Relaxed structures: CrAg3Se4

In CrAg3Se4, every Se atom was replaced by S or Te. Each began in the structure of CrAg3Se4, and the atoms and the lattice relaxed within its symmetry.

CrAg3Se4 (P-43m), spin-polarized, relaxed in LDA (CP2K) (doubtful):
{"group": "P-43m", "cell": {"a": 5.987}, "sites": [["Ag", "3c", 0, 0.5, 0.5], ["Cr", "1b", 0.5, 0.5, 0.5], ["Se", "4e", 0.2735, 0.2735, 0.2735]]}

CrAg3S4 (P-43m), spin-polarized, relaxed in r2SCAN (our DFT code):
{"group": "P-43m", "cell": {"a": 6.016}, "sites": [["Ag", "3c", 0, 0.5, 0.5], ["Cr", "1b", 0.5, 0.5, 0.5], ["S", "4e", 0.2873, 0.2873, 0.2873]]}

CrAg3S4 (P-43m), spin-polarized, relaxed in HSE06 (our DFT code) (doubtful):
{"group": "P-43m", "cell": {"a": 6.105}, "sites": [["Ag", "3c", 0, 0.5, 0.5], ["Cr", "1b", 0.5, 0.5, 0.5], ["S", "4e", 0.2914, 0.2914, 0.2914]]}

CrAg3Te4 (P-43m), spin-polarized, relaxed in HSE06 (our DFT code):
{"group": "P-43m", "cell": {"a": 6.528}, "sites": [["Ag", "3c", 0, 0.5, 0.5], ["Cr", "1b", 0.5, 0.5, 0.5], ["Te", "4e", 0.2675, 0.2675, 0.2675]]}

CrAg3Te4 (P-43m), spin-polarized, relaxed in LDA (CP2K):
{"group": "P-43m", "cell": {"a": 6.275}, "sites": [["Ag", "3c", 0, 0.5, 0.5], ["Cr", "1b", 0.5, 0.5, 0.5], ["Te", "4e", 0.2615, 0.2615, 0.2615]]}

CrAg3S4 (P-43m), held on the lattice of CrAg3Se4, spin-polarized, relaxed in r2SCAN (our DFT code):
{"group": "P-43m", "cell": {"a": 6.208}, "sites": [["Ag", "3c", 0, 0.5, 0.5], ["Cr", "1b", 0.5, 0.5, 0.5], ["S", "4e", 0.2947, 0.2947, 0.2947]]}

CrAg3S4 (P-43m), held on the lattice of CrAg3Se4, spin-polarized, relaxed in PBEsol (our DFT code):
{"group": "P-43m", "cell": {"a": 6.075}, "sites": [["Ag", "3c", 0, 0.5, 0.5], ["Cr", "1b", 0.5, 0.5, 0.5], ["S", "4e", 0.2915, 0.2915, 0.2915]]}

CrAg3S4 (P-43m), held on the lattice of CrAg3Se4, spin-polarized, relaxed in HSE06 (our DFT code) (doubtful):
{"group": "P-43m", "cell": {"a": 6.311}, "sites": [["Ag", "3c", 0, 0.5, 0.5], ["Cr", "1b", 0.5, 0.5, 0.5], ["S", "4e", 0.2985, 0.2985, 0.2985]]}
